Relaxed surfaces of AuLiSc6I12 (R-3)

Miller indices refer to the conventional cell with roughly a = 14.9 Å, c = 10.2 Å. A slab's termination, or an adsorbate's site, needn't be the most stable one. Unless it was free, the lattice is the bulk crystal's, which may come from another functional.

A (11-20) slab (2 Au, 24 I, 2 Li and 12 Sc atoms), relaxed in r2SCAN+rVV10:
40
Lattice="9.2359 0 0 3.7412 9.469 0 0 0 30.4044" pbc="T T F"
I 5.483 5.131 7.512
I 9.182 3.639 8.581
I 8.275 7.643 9.144
Sc 6.493 3.183 9.449
I 3.748 2.205 9.714
Sc 5.674 6.627 9.969
I 2.738 6.192 10.362
I 7.39 0.77 10.842
Sc 9.002 5.38 10.933
Li 4.611 -0.001 11.431
Au 6.489 4.732 11.552
Sc 3.967 4.052 12.011
I 5.545 8.712 11.984
I 10.247 3.308 12.601
Sc 7.316 2.732 13.056
I 9.25 7.269 13.179
Sc 6.502 6.41 13.58
I 4.627 1.831 13.76
I 3.742 5.858 14.414
I 8.282 0.424 14.874
I 7.442 4.311 15.53
I 6.488 8.346 15.991
I 1.862 2.904 16.645
Sc 3.728 7.794 16.825
I 10.216 6.935 17.226
Sc 8.408 2.003 17.348
I 5.478 1.427 17.804
Sc 2.521 0.682 18.393
I 4.685 5.491 18.421
Au 9.236 0.003 18.852
Li 1.878 4.735 18.974
Sc 10.464 8.823 19.472
I 8.335 3.965 19.563
I 7.492 8.011 20.043
Sc 4.555 7.576 20.435
I 2.74 2.529 20.69
Sc 9.231 1.551 20.955
I 11.19 6.561 21.26
I 6.542 1.096 21.824
I 4.747 9.072 22.893

A (10-10) slab (3 Au, 36 I, 3 Li and 18 Sc atoms), relaxed in r2SCAN+rVV10:
60
Lattice="10.1813 0 0 0 14.8779 0 0 0 31.519" pbc="T T F"
I 6.725 6.37 7.508
I 6.731 10.36 8.582
I 10.071 8.022 9.142
Sc 5.273 7.968 9.441
I 3.365 5.768 9.749
Sc 8.155 5.912 10.001
I 6.76 3.453 10.418
I 3.366 9.733 10.762
Sc 8.196 9.453 10.892
Li 1.658 7.445 11.413
Au 6.71 7.432 11.558
I 3.356 13.827 11.768
I 10.099 5.137 12.046
Sc 5.192 5.317 12.056
I 6.74 11.476 12.529
I 3.388 2.914 12.774
Sc 5.163 8.994 13.005
I 10.107 9.189 13.058
I 6.775 0.577 13.443
Sc 8.301 6.905 13.592
Sc 1.911 0.489 13.698
I 3.358 6.863 13.768
I 0.025 13.184 14.057
Sc 4.915 13.339 14.213
I 6.699 4.517 14.466
I 3.427 10.853 14.723
I 0.048 2.262 15.044
Sc 4.947 2.065 15.157
I 6.819 8.552 15.509
Au 3.394 0 15.76
Li 8.484 0 15.76
I 10.15 6.325 16.01
Sc 1.84 12.813 16.362
I 6.74 12.616 16.475
I 3.36 4.025 16.796
I 0.089 10.361 17.053
Sc 1.872 1.539 17.306
I 6.763 1.694 17.462
I 3.43 8.014 17.751
Sc 4.877 14.389 17.821
Sc 8.668 7.973 17.927
I 0.012 14.301 18.076
I 6.862 5.689 18.461
Sc 1.625 5.884 18.514
I 3.4 11.964 18.745
I 0.047 3.402 18.99
Sc 1.595 9.561 19.463
I 6.87 9.741 19.473
I 3.432 1.051 19.751
Au 0.077 7.446 19.961
Li 5.13 7.433 20.106
Sc 8.773 5.424 20.627
I 3.422 5.145 20.757
I 0.027 11.425 21.101
Sc 8.814 8.966 21.518
I 3.423 9.11 21.77
Sc 1.514 6.91 22.079
I 6.898 6.856 22.377
I 0.057 4.518 22.937
I 0.062 8.508 24.011

A (10-11) slab (4 Au, 48 I, 4 Li and 24 Sc atoms), relaxed in r2SCAN+rVV10:
80
Lattice="9.2359 0 0 -3.7412 17.6356 0 0 0 30.8767" pbc="T T F"
I 4.678 3.271 7.748
I -1.798 12.131 7.687
Li -1.596 14.794 7.889
I 7.48 6.259 8.334
I 1.025 15.098 8.303
I 0.993 9.429 8.943
I 7.515 0.601 8.954
Sc 7.26 3.477 9
Sc 0.839 12.248 9.046
I 1.014 3.54 9.603
I 3.77 12.378 9.587
I 3.749 6.553 10.193
I -2.756 15.368 10.214
Sc 3.975 3.712 10.55
Sc -2.502 12.448 10.622
I 3.752 0.609 10.814
I 6.493 9.501 10.778
Sc 6.472 6.367 11.086
Sc 0.031 15.209 11.19
Au 6.477 3.746 11.471
Au -0.005 12.57 11.471
Sc 6.518 1.107 11.689
Sc 0.027 9.886 11.698
I -0.006 6.822 12.043
I 2.778 15.59 12.043
Sc -0.235 3.815 12.281
Sc 2.518 12.62 12.309
I 0.029 0.923 12.672
I 2.779 9.752 12.661
I 2.736 3.886 13.214
I 5.488 12.728 13.233
Sc 5.654 3.993 13.967
I 5.542 6.916 13.958
Sc -0.812 12.787 13.978
I -0.951 15.72 13.963
I 5.571 1.113 14.48
I -0.92 9.94 14.48
I 8.35 4.129 15.105
I 1.866 12.937 15.117
Li 8.339 1.238 15.407
Li 1.89 9.963 15.47
I 1.879 7.072 15.772
I 4.623 15.899 15.76
I 1.914 1.261 16.397
I 4.659 10.088 16.397
I 4.688 4.284 16.918
Sc 4.576 7.208 16.91
I -1.796 13.117 16.914
Sc -1.935 16.049 16.899
I 1 16.109 17.643
I 7.494 7.315 17.663
I 7.451 1.449 18.216
I 0.965 10.278 18.204
Sc 1.229 7.386 18.596
Sc 3.97 16.217 18.567
I 1 4.379 18.833
I 3.711 13.247 18.834
Sc 0.966 1.315 19.179
Sc 3.712 10.094 19.188
Au 3.753 7.455 19.406
Au -2.742 16.266 19.406
Sc -2.778 13.627 19.687
Sc 3.758 4.834 19.791
I 3.737 1.7 20.098
I 6.478 10.592 20.063
Sc 6.254 7.489 20.327
Sc -0.246 16.389 20.255
I 6.48 4.648 20.683
I 0.009 13.469 20.662
I -0.02 7.661 21.274
I 2.719 16.458 21.29
Sc 5.649 16.588 21.831
I 0.001 1.772 21.933
Sc 2.969 7.724 21.876
I 2.715 10.6 21.923
I 2.75 4.942 22.542
I 5.464 13.738 22.574
Li -1.151 14.043 22.987
I 5.552 7.93 23.129
I -0.949 16.706 23.19

A (31-42) slab (4 Au, 48 I, 4 Li and 24 Sc atoms), relaxed in r2SCAN+rVV10 with the first 40 atoms held:
80
Lattice="9.2359 0 0 -1.7536 24.0833 0 0 0 29.6671" pbc="T T F"
Sc 4.74 23.238 13.097
I 5.569 1.913 13.347
I 3.74 7.488 13.3
I 0.019 0.046 13.366
Li 8.359 2.85 13.371
I 1.914 3.788 13.396
I 7.464 5.655 13.376
I 0.039 9.399 13.387
I 5.618 11.212 13.39
Sc 8.298 12.37 13.371
I 1.996 13.077 13.359
Sc 4.968 14.052 13.359
Au 7.482 14.892 13.371
Sc 0.761 15.732 13.383
I 3.732 16.707 13.383
Sc 6.666 17.414 13.371
I 0.111 18.572 13.353
I 5.69 20.386 13.355
I 1.989 22.297 13.443
Sc 0.989 6.546 13.645
Sc 7.487 14.92 16.022
I 4.734 23.252 16.225
I 2.786 1.08 16.312
I 8.365 2.893 16.315
Sc 1.81 4.051 16.296
I 4.744 4.759 16.284
Sc 7.715 5.734 16.284
Au 0.994 6.574 16.296
Sc 3.508 7.413 16.308
I 6.48 8.388 16.308
Sc 0.178 9.096 16.296
I 2.858 10.254 16.277
I -0.798 12.067 16.28
I 1.012 15.811 16.291
I 6.562 17.678 16.272
Li 0.117 18.615 16.296
I 2.907 19.552 16.32
I -0.778 21.419 16.301
I 4.736 13.978 16.367
Sc 1.983 22.311 16.57
I 2.045 22.309 7.448
I 9.202 0.109 7.512
I 5.73 20.489 7.493
I 5.535 1.898 7.581
Sc 4.763 23.188 7.859
Sc 2.225 22.291 10.321
Sc 5.674 1.528 10.404
I 4.784 14.027 10.43
I 6.557 17.708 10.444
I 2.886 19.517 10.435
Sc 5.538 20.624 10.379
Sc 7.26 24.033 10.395
I 2.76 0.962 10.487
I 8.282 2.862 10.474
I -0.789 12.118 10.477
I 0.936 15.83 10.452
I -0.72 21.401 10.454
Au 4.746 23.157 10.488
Sc 7.511 14.825 10.782
Sc 0.942 6.557 18.874
Li 2.639 9.885 18.902
Sc 2.878 0.795 19.194
I 5.596 1.987 19.222
Sc 2.792 19.916 19.194
I 5.729 20.509 19.221
Sc -0.534 21.491 19.215
Au 1.983 22.397 19.206
Sc 4.505 23.192 19.164
I 9.204 0.086 19.264
I 1.944 3.77 19.284
I 7.521 5.657 19.284
I 0.039 9.343 19.327
I 0.194 18.621 19.254
I 3.718 7.46 19.364
Li 5.348 1.531 21.829
Sc 1.959 22.271 21.789
I 2.995 19.572 22.082
I 2.765 1.003 22.24
I -0.725 21.401 22.176
I 4.727 23.247 22.232

A (21-31) slab (3 Au, 36 I, 3 Li and 18 Sc atoms), relaxed in r2SCAN+rVV10 with the first 31 atoms held:
60
Lattice="9.2359 0 0 0.9938 16.0337 0 0 0 30.4373" pbc="T T F"
I 9.275 11.378 11.843
I 3.74 9.483 12.106
I 7.464 7.695 12.515
Sc 0.989 8.62 12.617
I 1.914 5.863 12.875
Li 8.359 4.937 13.022
I 5.569 4.011 13.169
Sc 6.493 1.253 13.427
I 9.255 2.179 13.529
I 3.742 0.391 13.938
I 8.438 14.529 14.201
I 2.858 12.746 14.529
Sc 9.414 11.611 14.759
I 6.48 10.917 14.899
Sc 3.508 9.959 15.077
Au 0.994 9.131 15.219
Sc 7.715 8.303 15.36
I 4.744 7.344 15.538
Sc 1.81 6.651 15.679
I 8.365 5.516 15.908
I 2.786 3.733 16.236
I 6.487 1.838 16.499
I 0.975 0.049 16.909
Sc 3.737 0.975 17.011
I 5.655 14.251 17.268
Li 2.864 13.325 17.415
I 9.31 12.399 17.562
Sc 0.998 9.642 17.82
I 3.76 10.567 17.922
I 7.483 8.779 18.331
I 1.949 6.884 18.594
I 5.52 2.955 7.506
I 9.192 1.172 7.76
I 4.783 15.347 8.046
Sc 6.502 0.269 8.282
I 8.463 13.568 8.417
I 8.278 4.419 10.163
Sc 5.668 3.114 10.354
I 2.75 2.555 10.531
Sc 9.006 1.557 10.626
Au 6.489 0.711 10.873
Sc 4.962 15.868 10.873
Sc 8.274 14.256 11.219
I 2.015 14.996 11.16
I 5.629 13.151 11.49
I 5.602 5.154 18.922
Sc 2.884 3.992 19.111
I 9.203 3.289 19.315
Sc 6.257 2.327 19.402
Au 3.736 1.541 19.584
Sc 1.22 0.663 19.765
I 8.474 15.72 19.946
Sc 5.541 15.143 20.038
I 2.942 13.867 20.318
Li 5.359 5.218 21.572
Sc 3.71 1.909 22.145
I 2.77 4.753 22.066
I 6.479 2.945 22.402
I 1.029 1.11 22.686
I 5.738 15.337 22.934

A (3-1-21) slab (3 Au, 36 I, 3 Li and 18 Sc atoms), relaxed in r2SCAN+rVV10 with the first 37 atoms held:
60
Lattice="9.2359 0 0 -0.9938 16.0337 0 0 0 31.2253" pbc="T T F"
I 6.45 13.796 11.843
Sc 5.262 7.29 11.98
I 4.624 0.749 12.248
Sc 2.743 10.075 12.281
I 1.827 3.858 12.571
I 8.233 6.891 12.87
Sc 7.305 0.291 13.312
I 5.494 10.004 13.282
Li 4.618 3.451 13.416
Sc 1.931 6.611 13.52
I 2.748 12.933 13.551
I 1.003 0.012 13.962
I 7.408 3.045 14.261
I 4.612 6.154 14.584
Sc 5.499 12.862 14.551
Sc 2.98 15.646 14.852
I 1.792 9.14 14.989
I 8.261 12.251 15.254
Au 5.495 15.291 15.613
I 3.723 2.297 15.972
I 0.955 5.408 16.236
Sc 8.009 14.936 16.374
I 7.371 8.395 16.642
Sc 6.484 1.686 16.674
I 4.575 11.503 16.965
I 1.745 14.536 17.263
I -0.001 1.615 17.675
Sc 0.816 7.937 17.705
Li 7.365 11.097 17.809
I 6.49 4.545 17.944
Sc 4.679 14.257 17.913
I 3.75 7.657 18.355
I 0.92 10.69 18.654
Sc 0.005 4.474 18.944
I 7.359 13.799 18.977
Sc 6.721 7.258 19.245
I 5.533 0.752 19.382
I 3.716 6.102 7.505
I 0.946 9.137 7.719
Sc 3.575 8.573 8.957
I 0.041 5.305 9.15
Li 1.12 11.352 9.222
I 6.502 8.414 9.495
I 3.748 11.42 9.732
Sc 2.726 5.288 10.17
Sc 0.223 7.922 10.439
I 5.475 4.573 10.824
Au 2.744 7.672 11.226
I -0.037 10.691 11.524
I 2.725 3.886 19.648
Au -0.004 6.893 19.948
I 6.518 10 20.358
Sc 2.513 6.535 20.824
Sc 0.021 9.227 21.097
I 8.251 3.175 21.383
I 5.479 6.156 21.675
I 2.707 9.246 22.023
Sc 8.459 5.896 22.241
I 1.787 5.416 23.413
I 8.218 8.415 23.677

A (4-3-11) slab (4 Au, 48 I, 4 Li and 24 Sc atoms), relaxed in r2SCAN+rVV10 with the first 47 atoms held:
80
Lattice="10.9478 0 0 3.7971 17.6237 0 0 0 31.8369" pbc="T T F"
Sc 6.068 5.611 12.382
Sc 2.51 6.847 12.395
Sc 5.32 9.302 12.382
Li 12.427 10.863 12.547
Sc 8.586 12.423 12.711
Sc 11.396 14.879 12.698
Sc 7.838 16.115 12.711
I 4.677 0.908 14.211
I 0.719 2.294 14.239
I 7.752 3.697 14.194
I 10.956 6.36 14.207
I 3.078 9.049 14.226
I 6.148 11.727 14.175
I 13.177 13.157 14.232
Au 9.271 14.484 14.233
I 5.365 15.811 14.233
I 3.789 4.984 14.258
I 6.993 7.647 14.271
I 10.068 10.436 14.254
I 12.394 17.241 14.29
Sc 10.704 12.852 15.754
Sc 7.146 14.089 15.767
Sc 9.956 16.544 15.754
Li 2.318 0.481 15.918
Sc 9.425 2.042 16.083
Sc 1.287 4.497 16.07
Sc 8.677 5.733 16.083
I 6.987 1.345 17.547
I 10.906 0.054 17.626
I 3.068 2.775 17.604
Au 10.109 4.102 17.604
I 6.203 5.429 17.605
I 9.313 8.15 17.583
I 5.355 9.536 17.611
I 12.387 10.938 17.566
I 8.424 12.226 17.63
I 4.644 13.602 17.579
I 11.629 14.889 17.643
I 7.714 16.291 17.598
I 2.284 6.859 17.662
Sc 0.594 2.471 19.126
Sc 7.984 3.707 19.139
Sc 10.794 6.162 19.126
Li 6.953 7.723 19.29
Sc 5.922 11.739 19.442
Sc 3.113 9.283 19.455
Sc 13.312 12.975 19.455
I 6.221 5.443 7.414
I 2.344 6.812 7.438
I 5.474 9.494 7.478
Li 7.452 4.008 9.32
Sc 3.294 8.83 9.331
Sc 3.89 5.289 9.362
Sc 6.698 7.697 9.357
I 5.38 3.154 10.776
I 1.561 4.52 10.791
I 8.592 5.944 10.776
I 11.718 8.624 10.765
I 3.842 11.289 10.771
I 10.903 12.71 10.829
Au 4.663 7.241 10.885
I 7.793 9.971 10.861
I 6.969 14.097 10.859
I 10.114 16.752 10.896
I 9.269 1.825 20.889
I 1.472 4.473 20.948
I 11.597 8.551 20.918
Au 3.783 11.322 20.91
I 8.485 5.851 20.986
I 4.612 7.272 21.022
I 7.665 9.926 21.026
I 10.854 12.609 20.998
I 6.899 14.008 21.023
I 14.001 15.362 20.988
Sc 5.129 9.759 22.505
Sc 12.68 10.992 22.487
Sc 4.492 13.319 22.451
I 2.928 9.045 24.275
I 6.118 11.746 24.334
I 13.209 13.135 24.332

A (13-41) slab (4 Au, 48 I, 4 Li and 24 Sc atoms), relaxed in r2SCAN+rVV10 with the first 55 atoms held:
80
Lattice="10.9478 0 0 3.7971 17.6237 0 0 0 32.8449" pbc="T T F"
Sc 4.789 0.65 11.962
I 3.916 6.879 12.148
I 9.38 2.285 12.38
Sc 3.203 13.408 12.509
Sc 3.349 4.06 12.655
I 7.758 15.34 12.663
I 13.226 10.651 12.851
Li 12.427 17.143 13.051
I 7.832 6.011 13.25
I 2.351 1.322 13.438
Sc 6.761 12.602 13.446
Sc 6.907 3.254 13.592
I 11.677 14.376 13.721
I 6.193 9.783 13.954
Sc 5.32 16.012 14.139
I 11.794 5.134 14.194
I 6.271 0.551 14.477
Au 4.636 13.522 14.737
I 10.151 8.869 14.996
I 4.627 4.286 15.279
Sc 3.951 11.031 15.334
I 14.026 17.261 15.519
I 8.542 12.667 15.752
Sc 9.515 6.166 15.881
I 3.123 8.098 16.035
Sc 13.458 14.442 16.027
I 8.59 3.409 16.223
Li 7.792 9.901 16.422
I 6.993 16.393 16.622
Sc 2.125 5.36 16.818
I 12.461 11.704 16.81
Sc 6.068 13.636 16.964
I 7.041 7.135 17.093
I 1.557 2.541 17.325
Sc 11.632 8.77 17.511
I 10.956 15.515 17.566
I 5.432 10.933 17.848
Au 10.948 6.28 18.108
I 5.515 1.627 18.368
Sc 10.263 3.79 18.706
I 3.789 14.668 18.651
I 9.39 10.019 18.891
I 3.906 5.425 19.124
Sc 8.677 16.548 19.253
I 9.435 0.856 19.407
Sc 8.823 7.2 19.399
I 7.752 13.791 19.595
Li 3.156 2.659 19.794
I 2.358 9.151 19.994
I 7.825 4.462 20.182
Sc 12.235 15.742 20.19
Sc 1.433 6.394 20.336
I 6.203 17.516 20.465
I 11.667 12.923 20.697
Sc 6.997 1.529 20.883
I 6.328 2.105 7.464
I 4.703 5.806 8.228
Sc 4.149 2.947 9.173
I 8.584 4.971 9.344
I 3.179 0.305 9.492
Li 2.645 6.384 9.846
Sc 7.56 2.299 10.1
I 1.563 3.967 10.213
I 10.896 17.078 10.519
Sc 6.194 5.563 10.825
I 5.465 12.42 10.856
Au 5.466 3.155 11.396
I 3.799 16.098 11.571
I 0.82 3.715 21.243
Au 10.117 16.669 21.412
I 10.121 7.381 21.959
Sc 9.516 14.228 22.097
I 4.662 2.737 22.279
I 13.981 15.869 22.524
Sc 8.039 17.472 22.763
I 8.577 1.915 23.323
I 7.02 14.828 23.442
Sc 11.491 16.812 23.641
I 10.936 14.095 24.588
I 5.486 0.144 25.337

A (02-21) slab (2 Au, 24 I, 2 Li and 12 Sc atoms), relaxed in r2SCAN+rVV10 with the first 19 atoms held:
40
Lattice="10.9478 0 0 -0.8384 10.9157 0 0 0 27.8629" pbc="T T F"
I 7.87 0.495 11.62
I 8.67 7.606 12.115
Sc 4.187 5.567 12.152
I 10.219 3.794 12.439
Sc 5.628 2.109 12.547
I 0.042 10.864 12.894
Sc 7.745 5.09 13.293
I 1.685 7.063 13.284
I 3.19 3.204 13.743
Li 9.468 1.37 13.931
I 3.961 10.452 14.12
I 5.466 6.593 14.578
Sc -0.594 8.566 14.57
I 7.109 2.792 14.969
Sc 2.361 0.631 15.316
I 7.88 9.862 15.424
I 9.429 6.05 15.747
Sc 2.964 8.089 15.711
I 0.119 2.245 16.243
I 5.579 5.812 7.371
I 7.172 2.03 7.851
I 9.433 5.35 8.715
Li 3.549 6.893 8.743
Sc 4.995 3.431 9.18
I 2.415 4.745 9.839
Sc 7.063 6.414 9.942
I 3.976 1.033 10.286
Sc 8.394 3.066 10.299
I 4.82 8.144 10.723
Au 6.305 4.315 11.228
Au 0.844 9.354 16.583
I 2.338 5.586 17.081
I 3.981 1.732 17.508
Sc 9.727 10.567 17.609
I 4.704 8.911 17.894
Sc 0.219 7.266 18.009
Sc 2.223 10.178 18.66
I 8.684 8.281 19.086
I 0.864 0.739 19.956
I 1.644 7.914 20.415
